Relaxed structures from a DFT study of the Ni adatom on Al/Ni-terminated CsCl-type NiAl(211)

They can include metastable forms and reference structures, such as a clean host or a free molecule. Learned potentials proposed many of the starting structures, and made any amorphous part.

A slab (Al48Ni49), relaxed in r2SCAN with the first 36 atoms held:
97
Lattice="12.1499 0 0 0 9.9204 0 0 0 23" pbc="T T F"
Al 2.025 0.827 6.5
Al 6.075 0.827 6.5
Al 10.125 0.827 6.5
Ni 2.025 3.307 6.5
Ni 6.075 3.307 6.5
Ni 10.125 3.307 6.5
Al 2.025 5.787 6.5
Al 6.075 5.787 6.5
Al 10.125 5.787 6.5
Ni 2.025 8.267 6.5
Ni 6.075 8.267 6.5
Ni 10.125 8.267 6.5
Ni 0 0 7.669
Ni 4.05 0 7.669
Ni 8.1 0 7.669
Al 0 2.48 7.669
Al 4.05 2.48 7.669
Al 8.1 2.48 7.669
Ni 0 4.96 7.669
Ni 4.05 4.96 7.669
Ni 8.1 4.96 7.669
Al 0 7.44 7.669
Al 4.05 7.44 7.669
Al 8.1 7.44 7.669
Ni 2.025 1.653 8.838
Ni 6.075 1.653 8.838
Ni 10.125 1.653 8.838
Al 2.025 4.133 8.838
Al 6.075 4.133 8.838
Al 10.125 4.133 8.838
Ni 2.025 6.614 8.838
Ni 6.075 6.614 8.838
Ni 10.125 6.614 8.838
Al 2.025 9.094 8.838
Al 6.075 9.094 8.838
Al 10.125 9.094 8.838
Al 0.003 0.797 9.97
Al 4.046 0.797 9.97
Al 8.1 0.81 9.976
Ni 0.008 3.261 9.994
Ni 4.042 3.261 9.994
Ni 8.1 3.283 9.995
Al -0.001 5.755 9.982
Al 4.051 5.755 9.982
Al 8.1 5.768 9.982
Ni 4.054 8.23 9.986
Ni 8.1 8.243 9.987
Ni 12.146 8.23 9.986
Ni 2.025 0.015 11.203
Ni 6.083 0.031 11.172
Ni 10.117 0.031 11.172
Al 2.025 2.465 11.235
Al 6.08 2.499 11.188
Al 10.12 2.499 11.188
Ni 2.025 4.973 11.198
Ni 6.083 4.994 11.191
Ni 10.117 4.994 11.192
Al 2.025 7.429 11.155
Al 6.079 7.453 11.186
Al 10.121 7.453 11.186
Ni 4.096 1.609 12.282
Ni 8.1 1.643 12.304
Ni 12.105 1.609 12.282
Al 4.062 4.12 12.277
Al 8.1 4.115 12.303
Al 12.138 4.12 12.277
Ni 4.061 6.608 12.309
Ni 8.1 6.606 12.316
Ni 12.139 6.608 12.309
Al 0.004 9.082 12.27
Al 4.046 9.082 12.27
Al 8.1 9.081 12.281
Ni 2.025 8.295 13.434
Ni 2.025 0.979 13.528
Ni 6.046 3.333 13.541
Ni 10.154 3.333 13.541
Ni 2.025 3.456 13.499
Ni 6.073 8.31 13.511
Ni 10.127 8.31 13.511
Al 6.091 0.851 13.612
Al 10.11 0.851 13.613
Al 2.025 5.841 13.628
Al 6.074 5.797 13.632
Al 10.126 5.797 13.632
Ni 0.005 4.888 14.466
Ni 4.044 4.888 14.466
Ni 8.1 4.902 14.478
Ni 4.065 9.844 14.463
Ni 12.136 9.844 14.463
Ni 8.1 9.863 14.465
Al 0.147 2.396 14.565
Al 3.903 2.396 14.565
Al 8.1 2.476 14.614
Al 4.064 7.435 14.639
Al 8.1 7.432 14.613
Al 12.136 7.435 14.638
Al 2.026 9.571 15.504

A slab (Al48Ni49), relaxed in r2SCAN with the first 36 atoms held:
97
Lattice="12.1499 0 0 0 9.9204 0 0 0 23" pbc="T T F"
Al 2.025 0.827 6.5
Al 6.075 0.827 6.5
Al 10.125 0.827 6.5
Ni 2.025 3.307 6.5
Ni 6.075 3.307 6.5
Ni 10.125 3.307 6.5
Al 2.025 5.787 6.5
Al 6.075 5.787 6.5
Al 10.125 5.787 6.5
Ni 2.025 8.267 6.5
Ni 6.075 8.267 6.5
Ni 10.125 8.267 6.5
Ni 0 0 7.669
Ni 4.05 0 7.669
Ni 8.1 0 7.669
Al 0 2.48 7.669
Al 4.05 2.48 7.669
Al 8.1 2.48 7.669
Ni 0 4.96 7.669
Ni 4.05 4.96 7.669
Ni 8.1 4.96 7.669
Al 0 7.44 7.669
Al 4.05 7.44 7.669
Al 8.1 7.44 7.669
Ni 2.025 1.653 8.838
Ni 6.075 1.653 8.838
Ni 10.125 1.653 8.838
Al 2.025 4.133 8.838
Al 6.075 4.133 8.838
Al 10.125 4.133 8.838
Ni 2.025 6.614 8.838
Ni 6.075 6.614 8.838
Ni 10.125 6.614 8.838
Al 2.025 9.094 8.838
Al 6.075 9.094 8.838
Al 10.125 9.094 8.838
Al 4.058 0.805 9.979
Al 8.1 0.8 9.983
Al 12.142 0.805 9.979
Ni 4.055 3.276 9.998
Ni 8.1 3.273 9.982
Ni 12.145 3.276 9.998
Al 0.003 5.761 9.987
Al 4.047 5.761 9.987
Al 8.1 5.759 9.982
Ni 0.001 8.235 9.991
Ni 4.05 8.235 9.991
Ni 8.1 8.232 9.992
Ni 2.025 0.003 11.12
Ni 6.077 0.031 11.198
Ni 10.123 0.031 11.198
Al 2.025 2.497 11.181
Al 6.089 2.495 11.186
Al 10.111 2.495 11.186
Ni 2.025 4.976 11.208
Ni 6.069 4.987 11.194
Ni 10.13 4.987 11.194
Al 2.025 7.437 11.184
Al 6.073 7.452 11.191
Al 10.127 7.452 11.191
Ni 8.1 1.627 12.315
Ni 4.088 1.659 12.295
Ni 12.112 1.659 12.295
Al 0.004 4.112 12.305
Al 4.045 4.112 12.305
Al 8.1 4.108 12.284
Ni 4.051 6.601 12.315
Ni 8.1 6.587 12.301
Ni 12.149 6.601 12.315
Al 4.054 9.08 12.296
Al 8.1 9.068 12.285
Al 12.146 9.08 12.296
Al 2.025 0.792 13.368
Ni 6.065 3.326 13.531
Ni 10.135 3.326 13.53
Ni 2.025 8.26 13.504
Ni 6.062 8.307 13.529
Ni 10.138 8.307 13.529
Al 10.156 0.823 13.65
Ni 2.025 3.324 13.569
Al 2.025 5.783 13.631
Al 6.077 5.796 13.622
Al 10.123 5.796 13.622
Al 6.044 0.823 13.65
Ni 4.062 4.91 14.481
Ni 8.1 4.891 14.46
Ni 12.138 4.91 14.481
Ni 0.102 9.876 14.517
Ni 3.947 9.876 14.517
Ni 8.1 9.855 14.455
Al 8.1 2.455 14.61
Al 0 7.434 14.625
Al 4.05 7.434 14.625
Al 8.1 7.428 14.604
Al 4.057 2.462 14.695
Al 12.143 2.462 14.695
Ni 2.025 1.481 15.477

A slab (Al48Ni49), relaxed in r2SCAN with the first 36 atoms held:
97
Lattice="12.1499 0 0 0 9.9204 0 0 0 23" pbc="T T F"
Al 2.025 0.827 6.5
Al 6.075 0.827 6.5
Al 10.125 0.827 6.5
Ni 2.025 3.307 6.5
Ni 6.075 3.307 6.5
Ni 10.125 3.307 6.5
Al 2.025 5.787 6.5
Al 6.075 5.787 6.5
Al 10.125 5.787 6.5
Ni 2.025 8.267 6.5
Ni 6.075 8.267 6.5
Ni 10.125 8.267 6.5
Ni 0 0 7.669
Ni 4.05 0 7.669
Ni 8.1 0 7.669
Al 0 2.48 7.669
Al 4.05 2.48 7.669
Al 8.1 2.48 7.669
Ni 0 4.96 7.669
Ni 4.05 4.96 7.669
Ni 8.1 4.96 7.669
Al 0 7.44 7.669
Al 4.05 7.44 7.669
Al 8.1 7.44 7.669
Ni 2.025 1.653 8.838
Ni 6.075 1.653 8.838
Ni 10.125 1.653 8.838
Al 2.025 4.133 8.838
Al 6.075 4.133 8.838
Al 10.125 4.133 8.838
Ni 2.025 6.614 8.838
Ni 6.075 6.614 8.838
Ni 10.125 6.614 8.838
Al 2.025 9.094 8.838
Al 6.075 9.094 8.838
Al 10.125 9.094 8.838
Al 4.054 0.802 9.99
Al 8.1 0.8 9.983
Al 12.146 0.802 9.99
Ni 4.064 3.274 9.979
Ni 8.1 3.27 9.988
Ni 12.136 3.274 9.98
Al 0.002 5.764 9.983
Al 4.048 5.764 9.983
Al 8.1 5.763 9.978
Ni 4.052 8.232 9.994
Ni 8.1 8.233 9.99
Ni 12.148 8.232 9.994
Al 2.025 2.467 11.123
Ni 2.025 0.015 11.183
Ni 6.073 0.029 11.2
Ni 10.127 0.029 11.199
Al 6.077 2.488 11.191
Al 10.122 2.488 11.191
Ni 2.025 4.986 11.196
Ni 6.082 4.99 11.181
Ni 10.118 4.99 11.18
Al 2.025 7.445 11.189
Al 6.075 7.453 11.193
Al 10.125 7.453 11.193
Ni 8.1 1.633 12.31
Ni 4.057 1.652 12.343
Ni 12.143 1.652 12.344
Al 4.067 4.124 12.273
Al 8.1 4.109 12.286
Al 12.132 4.124 12.274
Ni 0.001 6.6 12.322
Ni 4.049 6.6 12.321
Ni 8.1 6.594 12.303
Al -0.001 9.078 12.289
Al 4.051 9.078 12.289
Al 8.1 9.074 12.288
Ni 2.025 3.301 13.32
Ni 6.052 3.336 13.521
Ni 10.148 3.336 13.521
Ni 2.025 8.286 13.517
Ni 6.07 8.306 13.532
Ni 10.13 8.306 13.533
Al 2.025 0.826 13.595
Al 6.065 0.849 13.64
Al 10.135 0.849 13.64
Al 6.08 5.799 13.618
Al 10.12 5.799 13.618
Al 2.025 5.79 13.658
Ni 0.005 4.916 14.486
Ni 4.045 4.915 14.486
Ni 8.1 4.894 14.46
Ni 0.014 9.857 14.47
Ni 4.036 9.857 14.47
Ni 8.1 9.861 14.465
Al 8.1 2.474 14.613
Al 0.003 7.421 14.636
Al 4.048 7.421 14.635
Al 8.1 7.423 14.611
Al 0.072 2.496 14.697
Al 3.978 2.496 14.697
Ni 2.024 3.92 15.504

A slab (Al48Ni49), relaxed in r2SCAN with the first 36 atoms held:
97
Lattice="12.1499 0 0 0 9.9204 0 0 0 23" pbc="T T F"
Al 2.025 0.827 6.5
Al 6.075 0.827 6.5
Al 10.125 0.827 6.5
Ni 2.025 3.307 6.5
Ni 6.075 3.307 6.5
Ni 10.125 3.307 6.5
Al 2.025 5.787 6.5
Al 6.075 5.787 6.5
Al 10.125 5.787 6.5
Ni 2.025 8.267 6.5
Ni 6.075 8.267 6.5
Ni 10.125 8.267 6.5
Ni 0 0 7.669
Ni 4.05 0 7.669
Ni 8.1 0 7.669
Al 0 2.48 7.669
Al 4.05 2.48 7.669
Al 8.1 2.48 7.669
Ni 0 4.96 7.669
Ni 4.05 4.96 7.669
Ni 8.1 4.96 7.669
Al 0 7.44 7.669
Al 4.05 7.44 7.669
Al 8.1 7.44 7.669
Ni 2.025 1.653 8.838
Ni 6.075 1.653 8.838
Ni 10.125 1.653 8.838
Al 2.025 4.133 8.838
Al 6.075 4.133 8.838
Al 10.125 4.133 8.838
Ni 2.025 6.614 8.838
Ni 6.075 6.614 8.838
Ni 10.125 6.614 8.838
Al 2.025 9.094 8.838
Al 6.075 9.094 8.838
Al 10.125 9.094 8.838
Al 0 0.807 9.976
Al 4.045 0.794 9.977
Al 8.105 0.794 9.977
Ni 0 3.288 9.984
Ni 4.058 3.269 9.987
Ni 8.092 3.269 9.987
Al 0 5.784 10
Al 4.053 5.756 9.986
Al 8.097 5.756 9.986
Ni 4.052 8.227 9.981
Ni 8.098 8.227 9.981
Ni 0 8.264 10.037
Ni 1.994 0.002 11.171
Ni 6.075 0.025 11.186
Ni 10.156 0.003 11.17
Al 2.039 2.502 11.165
Al 6.075 2.499 11.179
Al 10.111 2.502 11.165
Ni 2.027 4.99 11.192
Ni 6.075 4.993 11.22
Ni 10.123 4.991 11.192
Al 2.02 7.44 11.184
Al 6.075 7.443 11.188
Al 10.13 7.44 11.184
Ni 0 1.702 12.244
Ni 4.098 1.629 12.285
Ni 8.052 1.629 12.285
Al 0 4.139 12.283
Al 4.039 4.095 12.299
Al 8.111 4.095 12.299
Ni 4.058 6.576 12.319
Ni 8.092 6.577 12.319
Al 4.068 9.059 12.275
Al 8.083 9.06 12.275
Ni 0 6.655 12.381
Al 0 9.15 12.504
Al 2.068 0.866 13.432
Al 10.082 0.866 13.433
Ni 1.973 3.294 13.536
Ni 6.075 3.289 13.54
Ni 10.177 3.295 13.536
Ni 2.095 8.201 13.487
Ni 10.056 8.201 13.488
Ni 6.075 8.263 13.53
Al 2.007 5.753 13.638
Al 10.143 5.753 13.638
Al 6.075 0.775 13.685
Al 6.075 5.752 13.66
Ni 0 4.767 14.499
Ni 4.029 4.847 14.484
Ni 8.121 4.847 14.484
Ni 3.945 9.809 14.476
Ni 8.204 9.809 14.476
Al 4.018 2.413 14.615
Al 8.131 2.413 14.615
Al 4.057 7.384 14.642
Al 8.093 7.384 14.643
Al 0.001 2.115 14.719
Al 0.001 7.465 14.701
Ni 1.145 9.636 15.163
Ni 11.008 9.636 15.163
